Relaxed structures: I23 Bi12SiO20(110) on Fd-3m Si(111)

2 cells of Bi12SiO20(110) on 11 of Si(111), with [001] along [2-31]; the film is strained by +2.2% and −4.2% in the plane and +1.5% along its normal. The learned potential PET-MAD placed the film on the substrate, for up to three pairs of terminations. DFT then relaxed up to 6 Å on each side of the interface, with the rest of the substrate held and the rest of the film rigid, and the same atoms of each slab alone.

The strained slab of I23 Bi12SiO20(110) alone (72 Bi, 120 O and 6 Si atoms), relaxed in r2SCAN+rVV10:
198
Lattice="-1.9202 9.9774 0 -13.441 -3.3258 0 0 0 34.56" pbc="T T F"
Bi -4.114 -0.777 6.671
Bi -11.795 2.548 6.671
O -12.093 0.292 6.868
O -6.333 6.943 6.868
O -6.071 -0.902 7.271
O -13.752 2.423 7.271
O -8.407 1.273 7.442
O -2.647 7.925 7.443
O -1.641 2.728 7.458
O -9.322 6.054 7.459
Bi -10.127 -0.106 7.842
Bi -4.367 6.545 7.843
Bi -3.711 3.065 7.928
Bi -11.392 6.391 7.928
O -4.007 1.021 8.002
O -11.688 4.346 8.003
Bi -13.7 0.512 8.445
Bi -7.939 7.164 8.445
O -10.863 1.821 8.507
O -5.102 8.473 8.507
Bi -6.854 0.817 8.727
Bi -14.535 4.142 8.727
O -5.96 3.276 8.861
O -13.641 6.602 8.861
Bi -1.592 0.089 9.035
Bi -9.272 3.414 9.035
O -7.878 -1.139 9.183
O -2.117 5.512 9.183
O -10.864 -1.001 9.844
O -5.104 5.65 9.845
O -3.167 3.047 10.017
O -10.847 6.373 10.017
Si -11.906 -2.295 10.062
O -13.432 -1.706 10.094
O -8.402 1.76 10.133
Si -6.146 4.357 10.062
O -7.672 4.945 10.095
O -2.641 8.412 10.133
O -2.617 0.2 10.901
O -10.297 3.526 10.901
Bi -8.57 -1.6 11.076
Bi -2.809 5.052 11.076
Bi -4.295 1.559 11.234
Bi -11.976 4.885 11.234
Bi -11.526 1.209 11.465
O -5.82 3.64 11.502
O -13.5 6.966 11.502
Bi -5.766 7.861 11.465
O -0.904 4.263 11.743
O -8.585 7.588 11.743
O -7.023 0.3 11.943
O -14.703 3.626 11.943
Bi -8.101 2.078 12.248
Bi -2.341 8.73 12.248
Bi -0.843 2.295 12.468
Bi -8.524 5.621 12.468
O -9.816 0.795 12.601
O -4.056 7.446 12.601
O -3.319 2.502 12.822
O -10.999 5.828 12.822
O -4.342 -0.588 12.89
O -12.257 -0.315 12.914
O -12.023 2.738 12.89
O -6.497 6.336 12.914
Bi -10.926 -1.921 13.633
Bi -5.166 4.73 13.633
Bi -6.248 -0.668 13.723
Bi -13.929 2.658 13.723
O -5.559 1.325 14.416
O -13.239 4.651 14.416
O -12.692 -2.627 14.473
O -1.318 2.998 14.546
O -6.932 4.024 14.473
O -8.999 6.324 14.546
O -8.214 1.223 14.713
O -2.454 7.874 14.713
Bi -3.437 1.627 14.886
Bi -11.117 4.953 14.886
Bi -10.362 1.485 15.1
Bi -4.601 8.137 15.1
O -10.613 -0.571 15.407
O -4.853 6.08 15.407
O -4.155 3.452 15.608
O -11.836 6.778 15.608
Bi -6.869 2.298 15.899
Bi -14.55 5.623 15.899
O -12.743 1.713 15.985
O -6.982 8.365 15.985
Bi -13.494 -0.808 16.123
Bi -7.733 5.844 16.123
Bi -8.475 -1.605 16.263
Bi -2.715 5.046 16.263
O -1.09 0.55 16.412
O -8.771 3.876 16.412
O -4.117 0.621 17.2
O -11.798 3.947 17.2
Si -5.206 -0.613 17.289
O -6.709 0.038 17.293
O -9.856 1.409 17.287
Si -12.886 2.713 17.289
O -14.389 3.363 17.293
O -1.694 3.39 17.308
O -9.374 6.716 17.308
O -4.096 8.06 17.287
O -9.354 -1.527 18.157
O -3.593 5.125 18.157
Bi -1.889 0.073 18.277
Bi -9.569 3.399 18.277
Bi -11.01 -0.092 18.461
Bi -5.249 6.559 18.461
O -12.661 1.851 18.678
Bi -4.797 2.848 18.686
Bi -12.478 6.174 18.686
O -6.901 8.502 18.678
O -7.628 2.609 18.998
O -1.868 9.261 18.998
O -13.702 -1.326 19.163
O -7.942 5.326 19.163
Bi -1.38 3.741 19.476
Bi -9.061 7.067 19.476
Bi -7.564 0.632 19.696
Bi -1.803 7.284 19.696
O -3.096 2.458 19.83
O -10.776 5.784 19.83
O -11.062 -2.251 20.118
O -10.039 0.84 20.051
O -5.537 1.348 20.142
O -5.302 4.401 20.118
O -13.217 4.674 20.142
O -4.279 7.491 20.051
Bi -4.206 -0.259 20.862
Bi -11.886 3.067 20.862
Bi -12.969 -2.33 20.952
Bi -7.208 4.321 20.952
O -12.279 -0.337 21.644
O -6.519 6.314 21.644
O -5.972 -0.964 21.701
O -13.652 2.361 21.701
O -8.039 1.335 21.774
O -2.278 7.987 21.774
O -1.494 2.886 21.942
O -9.174 6.211 21.942
Bi -10.157 -0.036 22.114
Bi -4.397 6.616 22.114
Bi -3.641 3.148 22.329
Bi -11.322 6.474 22.329
O -3.862 1.079 22.608
O -11.542 4.405 22.608
O -10.877 1.785 22.867
O -5.117 8.436 22.867
Bi -13.602 0.675 23.122
O -6.148 3.404 23.138
O -13.829 6.73 23.138
Bi -7.841 7.327 23.122
Bi -6.749 0.841 23.359
Bi -14.43 4.167 23.359
Bi -1.788 0.04 23.468
Bi -9.469 3.366 23.468
O -7.847 -1.069 23.687
O -2.087 5.582 23.687
O -10.81 -1.144 24.366
O -5.05 5.508 24.366
Si -11.944 -2.328 24.495
O -3.137 3.059 24.455
Si -6.184 4.324 24.495
O -10.818 6.384 24.455
O -13.427 -1.558 24.608
O -8.345 1.752 24.564
O -7.667 5.093 24.608
O -2.585 8.403 24.564
O -2.554 0.126 25.398
O -10.235 3.452 25.398
Bi -8.777 -1.692 25.507
Bi -3.017 4.96 25.507
O -5.974 3.426 25.825
O -13.654 6.751 25.825
Bi -4.123 1.585 25.983
Bi -11.803 4.911 25.983
Bi -11.283 1.191 26.07
O -0.901 4.327 26.099
O -8.582 7.652 26.099
Bi -5.523 7.843 26.07
O -6.715 0.405 26.542
O -14.396 3.73 26.542
Bi -7.954 2.057 26.647
Bi -2.194 8.709 26.647
Bi -0.661 2.265 26.759
Bi -8.342 5.591 26.759
O -9.55 0.693 27.025
O -3.789 7.344 27.025
O -2.792 2.615 27.199
O -10.472 5.941 27.199
O -4.228 -0.484 27.345
O -11.908 2.841 27.345
O -12.534 0.21 27.664
O -6.773 6.862 27.664
Bi -6.095 -1.181 27.899
Bi -13.776 2.145 27.899
